Relaxed structures from a DFT study of an O vacancy near the interface of amorphous HfO2 on amorphous In2O3

They can include metastable forms and reference structures, such as a clean host or a free molecule. Learned potentials proposed many of the starting structures, and made any amorphous part.

A reaction's end (H2Hf40In52O157), relaxed in r2SCAN:
251
Lattice="11 0 0 0 11 0 0 0 26.2338" pbc="T T T"
O 9.543 7.151 0.211
Hf 7.687 8.188 0.171
O 5.91 9.502 0.155
Hf 5.557 5.55 0.321
O 0.028 4.626 0.395
O 1.089 0.916 0.533
In 1.855 5.738 0.511
O 3.903 6.552 0.54
In 9.892 0.261 0.697
O 7.766 0.87 0.768
O 2.719 3.723 1.019
O 2.816 9.695 1.073
In 5.743 0.365 1.348
In 0.744 2.971 1.442
In 4.381 8.368 1.531
O 3.798 1.315 1.572
O 6.452 7.24 1.622
O 8.652 9.279 1.655
In 10.727 8.271 1.756
O 9.89 2.042 1.949
In 7.931 2.97 2.058
O 5.591 4.62 2.09
O 1.535 7.234 2.054
In 2.131 0.202 2.381
O 6.112 2.025 2.626
In 4.191 3.094 2.678
O 0.16 10.229 2.769
O 0.954 4.761 2.959
O 8.264 4.881 2.965
O 5.415 9.937 2.964
O 1.326 1.956 3.305
In 7.384 9.216 3.268
In 6.41 5.984 3.468
O 4.27 7.365 3.469
In 10.13 5.431 3.682
In 2.339 6.385 3.772
O 10.279 7.623 3.836
In 10.237 1.493 3.989
O 8.223 2.183 4.134
O 3.479 4.458 4.187
O 2.6 10.504 4.417
O 7.165 7.609 4.46
In 6.316 1.092 4.568
O 4.319 1.947 4.643
In 0.676 9.415 4.63
In 1.555 3.581 4.684
O 7.724 10.596 4.767
O 10.42 3.463 4.896
In 4.152 8.982 4.858
O 2.157 8.024 5.229
O 6.357 4.998 5.423
O 10.668 0.169 5.566
In 8.227 3.669 5.607
O 1.297 5.565 5.607
O 9.193 5.588 5.666
In 8.858 7.635 5.713
In 4.749 3.66 5.837
In 3.119 0.763 6.113
O 4.976 10.574 6.167
O 6.619 2.415 6.285
O 1.736 2.406 6.396
In 8.874 10.254 6.546
O 4.488 7.818 6.665
H 10.969 8.553 6.739
H 0.723 8.471 6.823
In 10.726 4.902 6.993
In 2.586 6.692 7.023
In 5.906 6.248 7.237
O 4.11 5.095 7.27
O 7.395 7.748 7.271
O 9.584 3.071 7.438
In 0.255 1.469 7.514
O 4.119 2.244 7.471
O 1.85 10.855 7.736
In 5.94 1.296 7.891
In 5.62 9.245 7.921
O 7.336 10.688 8.022
O 1.522 4.982 8.149
O 10.081 6.488 8.238
O 10.061 10.953 8.291
In 2.927 3.569 8.564
O 7.25 5.076 8.625
O 1.698 7.683 8.652
In 0.476 9.351 8.86
In 8.258 7.082 9.095
O 4.678 10.9 9.06
O 5.762 7.572 9.174
In 8.653 3.427 9.345
O 1.434 2.15 9.36
O 6.586 2.316 9.616
In 2.676 0.4 9.663
In 0.661 6.051 9.716
O 9.581 8.809 9.723
O 10.373 4.379 9.986
In 8.573 10.737 9.95
O 4.005 4.163 10.198
In 6 4.414 10.219
O 9.318 1.743 10.598
O 1.392 10.052 10.628
O 6.688 9.954 10.834
In 5.588 0.759 10.899
In 0.325 2.9 11.078
O 7.904 7.242 11.17
In 5.653 7.954 11.208
O 7.806 4.196 11.305
O 3.536 7.398 11.34
O 3.626 1.173 11.365
O 1.632 4.723 11.517
O 0.434 7.15 11.453
O 5.721 5.845 11.763
In 9.646 8.235 11.844
In 3.629 5.386 11.98
In 1.977 8.556 11.977
O 9.04 10.267 12.055
In 8.281 2.533 12.427
O 6.73 1.147 12.535
O 0.961 1.606 12.723
In 7.665 5.791 12.752
O 10.213 3.664 12.864
In 0.205 5.496 12.952
In 3.031 2.244 13.071
O 4.45 3.698 13.13
O 5.836 8.661 13.206
In 10.541 0.004 13.261
O 0.188 9.027 13.316
In 7.221 10.224 13.253
O 9.478 6.756 13.413
O 3.137 9.102 13.605
O 9.281 1.546 14.011
O 7.216 3.512 14.155
O 1.597 3.935 14.219
O 3.985 6.085 14.181
O 3.662 1.025 14.623
Hf 0.121 2.651 14.607
O 6.719 6.04 14.587
O 0.792 6.453 14.723
Hf 4.532 8.094 14.744
O 8.726 9.261 14.7
Hf 5.399 4.341 14.812
In 2.259 10.453 14.887
O 0.503 0.55 15.116
Hf 10.453 8.043 15.145
O 6.911 0.365 15.156
Hf 2.43 5.519 15.527
Hf 7.945 2.227 15.604
O 9.693 3.655 15.639
O 1.216 8.83 15.735
O 3.595 3.873 15.932
O 6.169 8.436 15.872
O 3.88 9.767 16.12
Hf 4.944 0.639 16.204
O 5.91 2.626 16.247
O 9.258 6.551 16.276
O 3.347 7.189 16.347
Hf 7.169 6.853 16.444
Hf 8.1 10.1 16.492
O 9.151 0.862 16.588
O 0.902 2.448 16.598
O 5.71 5.38 16.713
O 10.075 9.418 16.9
Hf 9.414 4.753 17.288
Hf 0.094 0.772 17.406
O 1.729 5.068 17.367
Hf 2.291 8.534 17.404
O 8.05 3.25 17.461
O 6.272 10.744 17.484
O 3.682 1.201 17.63
Hf 2.578 3.138 17.652
O 7.865 8.389 17.759
O 1.557 10.442 17.855
Hf 6.254 4.005 18.002
O 0.669 7.503 18.131
O 7.67 5.631 18.237
O 4.407 3.476 18.551
O 10.616 4.464 18.797
Hf 9.928 8.632 18.799
O 8.499 10.399 18.815
O 10.095 1.576 19.039
O 1.508 1.689 18.953
Hf 6.59 9.688 19.121
O 3.178 9.058 19.22
Hf 2.943 0.173 19.37
Hf 1.218 5.839 19.37
O 5.857 7.849 19.368
O 2.142 3.91 19.638
O 3.163 6.282 19.554
O 9.09 7.185 19.885
O 4.983 10.741 19.896
Hf 0.254 2.941 20.14
O 6.154 4.477 20.075
Hf 7.168 6.406 20.204
O 10.53 9.908 20.222
Hf 8.958 0.616 20.428
Hf 4.108 3.695 20.524
Hf 4.053 7.669 20.506
O 7.228 1.815 20.585
O 0.54 7.417 20.649
O 3.689 1.727 20.769
O 7.204 10.259 21.044
O 0.305 4.918 21.189
O 1.949 10.774 21.202
O 9.603 2.496 21.348
O 8.445 5.136 21.285
Hf 5.641 0.794 21.521
O 5.504 6.64 21.507
Hf 0.875 9.11 21.701
Hf 7.475 3.49 21.84
Hf 9.92 6.534 21.824
O 1.111 2.483 21.997
O 3.214 4.743 21.989
O 7.819 7.604 21.959
O 2.813 8.063 22.031
O 5.39 2.866 22.143
O 9.355 0.128 22.368
O 10.034 8.534 22.604
O 4.279 10.946 22.707
Hf 2.498 1.079 22.815
Hf 8.059 9.567 22.86
Hf 1.333 4.455 23.03
O 6.491 4.777 23.21
O 0.651 6.463 23.221
Hf 10.255 1.788 23.303
Hf 6.538 6.8 23.369
O 6.813 0.317 23.508
O 8.23 2.752 23.512
Hf 4.47 4.412 23.618
O 6.176 8.827 23.597
O 0.849 0.603 23.822
O 3.002 2.848 23.815
O 1.182 9.051 23.775
O 9.196 6.296 23.859
O 10.763 3.67 24.008
O 4.605 6.441 23.984
Hf 2.662 7.336 23.991
O 2.518 5.255 24.519
Hf 5.069 10.319 24.516
Hf 10.493 7.899 24.639
O 8.595 9.01 24.761
O 3.178 0.452 24.854
O 3.547 8.946 24.853
O 9.41 1.117 25.047
Hf 7.487 1.766 25.125
In 9.421 4.807 25.341
O 6.928 6.549 25.418
O 4.968 3.924 25.527
Hf 1.811 10.099 25.519
O 5.518 1.165 25.571
O 1.307 7.433 25.587
In 3.534 2.273 25.871
O 7.889 3.594 26.182
O 10.884 9.53 26.169

A reaction's end (H2Hf40In52O157), relaxed in r2SCAN:
251
Lattice="11 0 0 0 11 0 0 0 26.2338" pbc="T T T"
O 9.517 7.12 0.227
Hf 7.705 8.138 0.181
O 5.868 9.45 0.186
Hf 5.559 5.471 0.313
O 10.966 4.553 0.409
In 1.811 5.661 0.522
O 3.895 6.465 0.543
In 9.817 0.2 0.644
O 1.041 0.792 0.569
O 7.705 0.863 0.74
O 2.686 3.644 0.984
O 2.791 9.612 1.111
In 5.702 0.308 1.358
In 0.723 2.866 1.415
In 4.381 8.299 1.476
O 3.752 1.236 1.569
O 8.642 9.331 1.629
O 6.497 7.199 1.651
In 10.701 8.256 1.831
O 9.868 1.948 1.925
In 7.886 2.827 2.041
O 5.566 4.565 2.079
O 1.462 7.145 2.071
In 2.104 0.097 2.435
O 6.067 1.944 2.653
In 4.174 3.025 2.67
O 0.951 4.639 2.893
O 0.196 10.075 3.006
O 5.469 9.953 3.056
O 8.131 4.644 3.175
O 1.288 1.855 3.304
In 7.413 9.134 3.271
O 4.289 7.33 3.422
In 6.283 5.98 3.478
In 10.097 5.251 3.555
O 9.861 7.342 3.579
In 2.347 6.346 3.748
In 10.219 1.368 3.978
O 8.206 1.969 4.101
O 3.463 4.459 4.134
O 2.648 10.502 4.499
In 6.296 0.948 4.597
O 4.285 1.962 4.635
In 1.557 3.512 4.623
O 7.022 7.602 4.557
In 4.232 8.974 4.824
O 10.393 3.374 4.853
O 7.821 10.425 4.852
In 0.785 9.51 4.958
O 2.248 7.975 5.215
In 8.15 3.662 5.371
O 6.303 5.064 5.444
O 1.25 5.526 5.531
In 8.892 7.477 5.488
O 10.598 0.24 5.714
O 9.206 5.479 5.685
In 4.718 3.695 5.798
H 10.52 8.562 5.983
In 3.163 0.82 6.137
O 5.057 10.653 6.105
O 6.612 2.446 6.199
O 1.747 2.462 6.408
O 4.581 7.917 6.688
In 8.794 10.413 6.697
In 10.768 4.732 6.894
In 2.536 6.699 6.94
O 4.063 5.173 7.229
In 5.878 6.296 7.22
O 8.109 8.411 7.168
In 0.252 1.518 7.528
O 4.141 2.33 7.463
O 9.637 3.036 7.513
O 1.865 10.893 7.722
In 5.992 1.517 7.941
In 5.616 9.463 7.874
H 10.669 7.129 7.96
O 1.497 5 8.125
O 7.319 10.897 8.143
O 10.059 6.407 8.209
O 10.061 -0.001 8.363
O 1.386 7.66 8.421
In 2.945 3.626 8.568
O 7.311 5.267 8.593
In 0.514 9.472 8.826
O 6.08 7.74 8.989
O 4.686 0.04 9.059
In 8.251 7.307 9.053
O 1.448 2.204 9.379
In 8.697 3.51 9.374
In 2.698 0.487 9.693
O 6.614 2.478 9.674
O 9.654 8.844 9.744
In 0.796 5.974 9.806
In 8.594 10.81 10.019
O 4.044 4.33 10.145
O 10.399 4.444 10.081
In 6.054 4.548 10.194
O 1.451 10.079 10.602
O 9.338 1.816 10.652
In 5.593 0.871 10.928
O 6.654 10.024 10.865
In 0.323 2.88 11.114
In 5.69 8.063 11.141
O 7.923 7.356 11.167
O 3.573 7.481 11.165
O 3.632 1.28 11.401
O 7.826 4.302 11.351
O 1.686 4.751 11.544
O 0.504 7.171 11.459
O 5.739 5.981 11.715
In 9.71 8.269 11.838
In 3.678 5.471 11.973
In 2.028 8.601 11.956
O 9.047 10.288 12.07
O 6.777 1.195 12.544
In 8.292 2.622 12.468
In 7.658 5.927 12.744
O 0.96 1.6 12.765
O 10.243 3.686 12.904
In 0.219 5.515 12.964
In 3.031 2.328 13.122
O 4.501 3.756 13.118
O 5.856 8.668 13.204
In 7.218 10.253 13.25
In 10.519 0.009 13.319
O 0.225 9.051 13.316
O 9.508 6.801 13.412
O 3.171 9.105 13.595
O 9.288 1.575 14.039
O 3.958 6.134 14.143
O 7.229 3.509 14.214
O 1.635 3.92 14.221
O 3.668 1.046 14.635
Hf 0.134 2.655 14.627
O 6.694 6.059 14.582
Hf 4.566 8.109 14.742
O 8.761 9.297 14.688
Hf 5.429 4.334 14.822
O 0.787 6.432 14.759
In 2.272 10.46 14.867
Hf 10.462 8.049 15.149
O 6.914 0.362 15.169
O 0.512 0.547 15.156
Hf 2.452 5.527 15.531
Hf 7.958 2.21 15.638
O 9.705 3.649 15.669
O 1.234 8.832 15.726
O 3.615 3.878 15.929
O 6.215 8.456 15.868
O 3.893 9.767 16.108
Hf 4.95 0.638 16.214
O 5.918 2.615 16.279
O 9.243 6.543 16.27
O 3.38 7.186 16.355
Hf 7.173 6.849 16.462
Hf 8.098 10.076 16.496
O 9.158 0.834 16.607
O 0.914 2.456 16.612
O 5.725 5.371 16.721
O 10.071 9.372 16.901
Hf 9.413 4.752 17.301
Hf 0.11 0.769 17.41
O 1.756 5.069 17.374
Hf 2.297 8.524 17.398
O 8.062 3.238 17.492
O 6.274 10.736 17.497
O 3.682 1.188 17.642
Hf 2.587 3.135 17.654
O 7.863 8.37 17.777
O 1.55 10.423 17.867
Hf 6.261 3.993 18.013
O 0.679 7.49 18.133
O 7.669 5.622 18.253
O 4.413 3.465 18.557
O 10.628 4.456 18.795
Hf 9.933 8.615 18.812
O 8.502 10.377 18.82
O 10.095 1.558 19.046
O 1.509 1.676 18.956
Hf 6.588 9.669 19.126
O 3.179 9.041 19.214
Hf 2.941 0.156 19.375
Hf 1.226 5.827 19.373
O 5.851 7.83 19.37
O 2.143 3.893 19.64
O 3.167 6.266 19.574
O 9.086 7.174 19.898
O 4.976 10.71 19.911
Hf 0.251 2.925 20.139
O 6.154 4.457 20.09
Hf 7.162 6.393 20.214
O 10.524 9.89 20.241
Hf 8.952 0.594 20.427
Hf 4.104 3.668 20.528
Hf 4.047 7.665 20.514
O 7.216 1.787 20.587
O 0.534 7.402 20.654
O 3.685 1.701 20.772
O 7.2 10.231 21.05
O 0.301 4.897 21.191
O 1.943 10.743 21.206
O 9.59 2.478 21.348
O 8.445 5.116 21.284
Hf 5.633 0.766 21.534
O 5.495 6.63 21.51
Hf 0.866 9.086 21.721
Hf 7.467 3.472 21.828
Hf 9.916 6.51 21.829
O 1.102 2.456 21.991
O 3.204 4.712 21.99
O 7.812 7.578 21.974
O 2.803 8.044 22.045
O 5.384 2.839 22.15
O 9.336 0.104 22.369
O 10.025 8.507 22.622
O 4.262 10.917 22.718
Hf 2.471 1.04 22.822
Hf 8.054 9.54 22.866
Hf 1.325 4.422 23.026
O 6.478 4.759 23.201
O 0.647 6.434 23.222
Hf 10.233 1.764 23.295
Hf 6.515 6.778 23.374
O 6.793 0.3 23.505
O 8.215 2.755 23.517
Hf 4.458 4.374 23.612
O 6.164 8.808 23.602
O 0.811 0.576 23.812
O 2.999 2.802 23.81
O 1.17 9.016 23.803
O 9.193 6.26 23.87
O 10.759 3.636 24.007
O 4.584 6.406 23.978
Hf 2.644 7.291 24.001
O 2.504 5.209 24.52
Hf 5.036 10.275 24.518
Hf 10.482 7.85 24.66
O 8.584 8.986 24.773
O 3.131 0.394 24.86
O 3.539 8.89 24.887
O 9.359 1.093 25.028
Hf 7.433 1.747 25.1
In 9.389 4.739 25.32
O 6.898 6.529 25.42
O 4.97 3.864 25.51
O 5.476 1.113 25.562
O 1.294 7.372 25.6
Hf 1.791 10.037 25.562
In 3.526 2.215 25.862
O 7.834 3.577 26.191
O 10.866 9.465 26.208

A reaction's end (Hf40In52O157), relaxed in r2SCAN:
249
Lattice="11 0 0 0 11 0 0 0 26.2338" pbc="T T T"
O 9.543 7.146 0.24
Hf 7.709 8.172 0.198
O 5.892 9.482 0.195
Hf 5.578 5.513 0.338
O 0.03 4.597 0.398
In 1.858 5.715 0.525
O 1.085 0.86 0.562
O 3.921 6.513 0.55
In 9.873 0.242 0.673
O 7.754 0.873 0.769
O 2.732 3.696 1.01
O 2.829 9.673 1.104
In 5.736 0.342 1.37
In 0.763 2.937 1.437
In 4.388 8.333 1.53
O 3.791 1.286 1.591
O 6.479 7.224 1.654
O 8.66 9.298 1.677
In 10.742 8.275 1.818
O 9.907 2.007 1.93
In 7.932 2.895 2.054
O 5.606 4.602 2.109
O 1.55 7.22 2.053
In 2.127 0.156 2.428
O 6.107 1.994 2.653
In 4.198 3.073 2.692
O 0.985 4.731 2.932
O 0.176 10.187 2.914
O 8.273 4.78 2.993
O 5.476 9.979 3.056
O 1.347 1.935 3.307
In 7.419 9.178 3.315
In 6.488 5.955 3.47
O 4.262 7.405 3.481
In 10.147 5.365 3.65
In 2.337 6.394 3.78
O 10.267 7.515 3.807
In 10.264 1.445 3.964
O 8.238 2.077 4.123
O 3.493 4.468 4.181
O 7.306 7.546 4.476
O 2.598 10.508 4.481
In 6.312 1.016 4.589
O 4.321 1.96 4.654
In 1.572 3.572 4.671
In 0.654 9.43 4.832
O 10.429 3.42 4.853
In 4.151 9.017 4.865
O 7.757 10.514 4.863
O 2.153 8.02 5.281
O 6.386 4.998 5.418
O 10.668 0.262 5.645
In 8.26 3.62 5.556
O 1.298 5.548 5.585
O 9.22 5.533 5.658
In 9.044 7.593 5.726
In 4.768 3.684 5.831
In 3.137 0.806 6.127
O 5.017 10.63 6.163
O 6.64 2.41 6.258
O 1.767 2.467 6.426
In 8.921 10.277 6.601
O 4.545 7.868 6.655
In 10.747 4.896 6.989
In 2.595 6.709 6.997
In 5.978 6.304 7.163
O 7.507 7.844 7.209
O 4.148 5.152 7.252
O 9.602 3.079 7.436
In 0.261 1.515 7.51
O 4.15 2.285 7.475
O 1.852 10.88 7.701
In 5.965 1.33 7.887
In 5.661 9.293 7.899
O 7.366 10.718 8.037
O 1.539 5.017 8.146
O 10.064 6.502 8.201
O 10.073 10.996 8.323
In 2.939 3.598 8.551
O 7.265 5.119 8.599
O 1.647 7.71 8.562
In 0.456 9.359 8.75
O 4.688 10.929 9.045
In 8.252 7.133 9.085
O 5.879 7.61 9.135
In 8.663 3.46 9.338
O 1.449 2.17 9.357
In 2.671 0.405 9.649
O 6.601 2.35 9.609
In 0.641 6.09 9.685
O 9.581 8.829 9.707
O 10.389 4.402 9.976
In 8.588 10.767 9.97
O 4.019 4.18 10.188
In 6.011 4.46 10.185
O 9.325 1.777 10.601
O 1.382 10.033 10.552
O 6.683 9.982 10.835
In 5.585 0.793 10.892
In 0.336 2.917 11.075
O 7.915 7.274 11.174
In 5.667 7.983 11.184
O 7.81 4.229 11.296
O 3.55 7.423 11.277
O 3.618 1.173 11.362
O 0.45 7.16 11.437
O 1.647 4.731 11.523
O 5.725 5.878 11.74
In 9.668 8.256 11.829
In 1.989 8.581 11.931
In 3.638 5.41 11.964
O 9.042 10.283 12.054
In 8.284 2.565 12.424
O 6.739 1.17 12.523
O 0.959 1.613 12.723
In 7.667 5.827 12.742
O 10.219 3.681 12.861
In 0.217 5.511 12.943
In 3.029 2.262 13.065
O 4.456 3.713 13.122
O 5.837 8.673 13.195
In 7.216 10.242 13.243
In 10.53 0.013 13.277
O 0.201 9.043 13.3
O 9.492 6.777 13.405
O 3.136 9.1 13.58
O 9.28 1.564 14.009
O 7.216 3.514 14.157
O 1.602 3.94 14.219
O 3.98 6.1 14.165
O 3.661 1.034 14.614
Hf 0.123 2.663 14.605
O 6.718 6.045 14.579
O 0.792 6.456 14.725
Hf 4.534 8.104 14.732
O 8.737 9.283 14.687
Hf 5.403 4.343 14.806
In 2.259 10.456 14.861
O 0.508 0.56 15.119
Hf 10.452 8.049 15.135
O 6.909 0.37 15.151
Hf 2.434 5.527 15.524
Hf 7.946 2.231 15.605
O 9.693 3.661 15.642
O 1.214 8.84 15.726
O 3.599 3.88 15.929
O 6.177 8.443 15.857
O 3.879 9.773 16.101
Hf 4.942 0.644 16.2
O 5.911 2.629 16.248
O 9.253 6.555 16.269
O 3.35 7.198 16.34
Hf 7.168 6.857 16.443
Hf 8.098 10.099 16.487
O 9.151 0.861 16.586
O 0.902 2.458 16.6
O 5.713 5.383 16.708
O 10.07 9.41 16.897
Hf 9.412 4.759 17.289
Hf 0.097 0.779 17.403
O 1.737 5.076 17.367
Hf 2.287 8.54 17.396
O 8.05 3.254 17.463
O 6.268 10.744 17.482
O 3.681 1.2 17.63
Hf 2.58 3.145 17.65
O 7.86 8.391 17.756
O 1.549 10.442 17.86
Hf 6.254 4.01 18
O 0.671 7.507 18.134
O 7.668 5.636 18.24
O 4.409 3.477 18.552
O 10.618 4.468 18.795
Hf 9.927 8.635 18.802
O 8.499 10.399 18.816
O 10.095 1.573 19.041
O 1.51 1.692 18.953
Hf 6.589 9.688 19.12
O 3.182 9.06 19.209
Hf 2.942 0.173 19.371
Hf 1.219 5.843 19.372
O 5.858 7.849 19.368
O 2.143 3.912 19.638
O 3.163 6.285 19.565
O 9.083 7.195 19.894
O 4.982 10.734 19.904
Hf 0.255 2.941 20.139
O 6.154 4.475 20.079
Hf 7.165 6.407 20.212
O 10.525 9.906 20.233
Hf 8.959 0.609 20.431
Hf 4.109 3.688 20.526
Hf 4.052 7.678 20.507
O 7.226 1.806 20.592
O 0.535 7.418 20.656
O 3.691 1.721 20.771
O 7.205 10.248 21.051
O 0.305 4.916 21.191
O 1.949 10.767 21.206
O 9.603 2.491 21.349
O 8.448 5.134 21.287
Hf 5.64 0.786 21.529
O 5.503 6.651 21.509
Hf 0.871 9.108 21.716
Hf 7.473 3.489 21.838
Hf 9.919 6.533 21.833
O 1.113 2.479 21.997
O 3.214 4.732 21.991
O 7.821 7.594 21.98
O 2.809 8.068 22.036
O 5.391 2.861 22.147
O 9.351 0.122 22.373
O 10.033 8.529 22.623
O 4.278 10.941 22.723
Hf 2.492 1.07 22.825
Hf 8.062 9.561 22.873
Hf 1.334 4.449 23.03
O 6.488 4.779 23.208
O 0.659 6.459 23.221
Hf 10.251 1.784 23.3
Hf 6.526 6.799 23.381
O 6.811 0.314 23.518
O 8.226 2.755 23.514
Hf 4.467 4.402 23.622
O 6.177 8.828 23.613
O 0.838 0.602 23.824
O 3.01 2.831 23.822
O 1.179 9.047 23.796
O 9.211 6.287 23.88
O 10.764 3.662 24.008
O 4.594 6.437 23.974
Hf 2.656 7.325 23.994
O 2.518 5.242 24.521
Hf 5.061 10.306 24.529
Hf 10.495 7.883 24.661
O 8.598 9.008 24.784
O 3.166 0.433 24.868
O 3.549 8.928 24.874
O 9.395 1.111 25.042
Hf 7.473 1.762 25.118
In 9.424 4.781 25.345
O 6.917 6.553 25.431
O 4.983 3.906 25.525
O 5.511 1.146 25.583
O 1.31 7.412 25.596
Hf 1.817 10.076 25.553
In 3.549 2.25 25.879
O 7.877 3.588 26.188
O 10.89 9.505 26.212

A reaction's end (H2Hf40In52O157), relaxed in HSE06:
251
Lattice="11 0 0 0 11 0 0 0 26.2338" pbc="T T T"
O 5.898 9.501 0.146
O 9.535 7.178 0.238
Hf 7.686 8.183 0.192
Hf 5.517 5.591 0.331
O 0.035 4.6 0.392
O 1.081 0.929 0.546
In 1.837 5.734 0.518
O 3.867 6.586 0.553
In 9.904 0.271 0.694
O 7.781 0.854 0.76
O 2.715 3.723 1.02
O 2.805 9.712 1.07
In 5.753 0.377 1.34
In 0.75 2.967 1.452
In 4.367 8.397 1.544
O 3.806 1.335 1.584
O 6.425 7.226 1.618
O 8.621 9.272 1.688
In 10.709 8.279 1.769
O 9.895 2.028 1.974
In 7.96 2.969 2.043
O 5.575 4.646 2.097
O 1.481 7.201 2.055
In 2.129 0.209 2.38
O 6.139 2.046 2.604
In 4.204 3.109 2.676
O 0.181 10.203 2.762
O 8.298 4.886 2.915
O 5.417 9.956 2.92
O 0.939 4.755 2.98
O 1.318 1.961 3.309
In 7.352 9.248 3.288
In 6.488 5.956 3.45
O 4.188 7.441 3.47
In 10.131 5.442 3.686
In 2.309 6.411 3.777
O 10.27 7.612 3.841
In 10.244 1.542 4.017
O 8.236 2.242 4.155
O 3.474 4.452 4.183
O 7.168 7.606 4.427
O 2.581 10.528 4.426
In 6.348 1.164 4.554
O 4.358 1.965 4.648
In 0.656 9.443 4.634
In 1.565 3.588 4.683
O 7.677 10.629 4.778
O 10.436 3.487 4.936
In 4.085 8.989 4.889
O 2.099 8.045 5.25
O 6.366 5.003 5.423
O 10.635 0.174 5.546
O 1.329 5.565 5.618
In 8.232 3.686 5.662
O 9.195 5.601 5.66
In 8.835 7.646 5.696
In 4.752 3.684 5.832
In 3.122 0.779 6.113
O 4.909 10.541 6.193
O 6.624 2.431 6.304
O 1.718 2.378 6.37
In 8.852 10.261 6.539
O 4.463 7.809 6.667
H 0.683 8.451 6.836
H 10.934 8.578 6.767
In 10.739 4.913 6.973
In 2.583 6.697 7.03
O 4.114 5.104 7.268
In 5.889 6.264 7.255
O 7.391 7.718 7.272
In 0.264 1.476 7.534
O 4.114 2.272 7.46
O 9.59 3.105 7.465
O 1.841 10.876 7.758
In 5.933 1.322 7.904
In 5.587 9.273 7.918
O 7.314 10.701 8.003
O 1.517 4.971 8.155
O 10.074 6.45 8.25
O 10.051 10.968 8.275
In 2.94 3.587 8.576
O 7.243 5.085 8.649
O 1.67 7.677 8.634
In 0.489 9.371 8.853
In 8.271 7.088 9.076
O 4.672 10.937 9.062
O 5.727 7.619 9.16
O 1.447 2.166 9.37
In 8.671 3.452 9.372
O 6.576 2.324 9.626
In 2.68 0.418 9.677
In 0.65 6.051 9.708
O 9.599 8.825 9.707
In 8.573 10.739 9.944
O 10.377 4.388 10.038
O 4.019 4.188 10.189
In 6.01 4.409 10.23
O 9.307 1.751 10.595
O 1.424 10.04 10.61
O 6.696 9.971 10.802
In 5.598 0.763 10.902
In 0.342 2.912 11.095
O 7.918 7.256 11.138
In 5.651 7.965 11.191
O 7.803 4.193 11.33
O 3.644 1.184 11.369
O 0.442 7.154 11.439
O 3.544 7.401 11.359
O 1.643 4.732 11.533
O 5.73 5.862 11.741
In 9.661 8.24 11.822
In 3.639 5.392 11.975
In 1.979 8.554 11.967
O 9.048 10.26 12.051
In 8.285 2.529 12.437
O 6.755 1.126 12.523
O 0.971 1.605 12.716
In 7.667 5.824 12.722
O 10.228 3.664 12.876
In 0.206 5.499 12.94
In 3.045 2.235 13.079
O 4.442 3.704 13.123
O 5.832 8.679 13.179
In 10.541 0.001 13.263
O 0.185 9.033 13.304
In 7.232 10.218 13.253
O 9.482 6.761 13.378
O 3.125 9.116 13.59
O 9.293 1.54 14.007
O 7.204 3.457 14.164
O 1.607 3.924 14.225
O 3.992 6.084 14.176
O 3.665 1.02 14.626
Hf 0.128 2.648 14.602
O 6.749 5.995 14.567
O 0.792 6.444 14.707
Hf 4.516 8.096 14.725
O 8.726 9.251 14.694
Hf 5.413 4.326 14.804
In 2.263 10.451 14.885
O 0.518 0.549 15.104
Hf 10.454 8.036 15.132
O 6.921 0.351 15.159
Hf 2.435 5.509 15.515
Hf 7.953 2.209 15.612
O 9.693 3.629 15.65
O 1.211 8.833 15.728
O 6.158 8.399 15.837
O 3.61 3.875 15.931
O 3.877 9.763 16.108
Hf 4.951 0.63 16.206
O 5.918 2.606 16.262
O 9.256 6.528 16.264
O 3.333 7.196 16.322
Hf 7.172 6.837 16.427
Hf 8.11 10.083 16.49
O 9.167 0.839 16.588
O 0.915 2.444 16.594
O 5.727 5.361 16.692
O 10.063 9.367 16.895
Hf 9.41 4.739 17.287
Hf 0.108 0.78 17.407
O 1.744 5.062 17.359
Hf 2.286 8.534 17.395
O 8.05 3.239 17.464
O 6.277 10.722 17.477
O 3.686 1.188 17.63
Hf 2.589 3.137 17.646
O 7.843 8.377 17.747
O 1.548 10.435 17.862
Hf 6.256 3.996 17.996
O 0.674 7.496 18.13
O 7.665 5.62 18.232
O 4.414 3.464 18.555
O 10.625 4.457 18.785
Hf 9.929 8.617 18.807
O 8.506 10.376 18.814
O 1.52 1.689 18.946
O 10.109 1.561 19.041
Hf 6.594 9.675 19.116
O 3.189 9.059 19.202
Hf 2.948 0.168 19.372
Hf 1.22 5.833 19.362
O 5.858 7.845 19.386
O 2.151 3.908 19.631
O 3.154 6.297 19.552
O 9.064 7.19 19.894
O 4.993 10.729 19.902
Hf 0.264 2.935 20.136
O 6.154 4.466 20.073
Hf 7.161 6.395 20.216
O 10.527 9.899 20.228
Hf 8.971 0.597 20.431
Hf 4.115 3.679 20.525
Hf 4.046 7.675 20.505
O 7.241 1.803 20.605
O 0.51 7.414 20.637
O 3.697 1.712 20.771
O 7.217 10.248 21.041
O 0.307 4.906 21.178
O 1.952 10.76 21.205
O 9.627 2.463 21.347
O 8.446 5.123 21.286
Hf 5.654 0.779 21.523
O 5.491 6.639 21.507
Hf 0.866 9.099 21.708
Hf 7.466 3.486 21.849
Hf 9.918 6.525 21.831
O 1.128 2.478 21.992
O 3.222 4.726 21.986
O 7.816 7.572 21.988
O 2.795 8.064 22.024
O 5.394 2.857 22.139
O 9.358 0.108 22.371
O 10.025 8.514 22.613
O 4.286 10.956 22.716
Hf 2.513 1.081 22.809
Hf 8.055 9.553 22.866
Hf 1.341 4.45 23.015
O 6.477 4.781 23.204
O 0.675 6.46 23.187
Hf 10.266 1.768 23.295
Hf 6.497 6.808 23.377
O 6.816 0.305 23.513
O 8.24 2.742 23.509
Hf 4.46 4.407 23.628
O 6.158 8.834 23.576
O 0.866 0.593 23.815
O 3.015 2.842 23.821
O 1.16 9.039 23.785
O 9.248 6.265 23.891
O 10.78 3.647 23.995
O 4.58 6.441 23.99
Hf 2.632 7.332 23.99
O 2.513 5.247 24.506
Hf 5.06 10.314 24.526
Hf 10.479 7.891 24.654
O 3.518 8.959 24.84
O 8.577 8.987 24.763
O 3.184 0.465 24.867
O 9.425 1.104 25.041
Hf 7.504 1.743 25.12
In 9.45 4.749 25.32
O 6.899 6.562 25.418
O 4.963 3.943 25.539
Hf 1.803 10.117 25.511
O 5.527 1.168 25.575
O 1.282 7.399 25.579
In 3.55 2.281 25.878
O 7.936 3.556 26.176
O 10.881 9.538 26.177
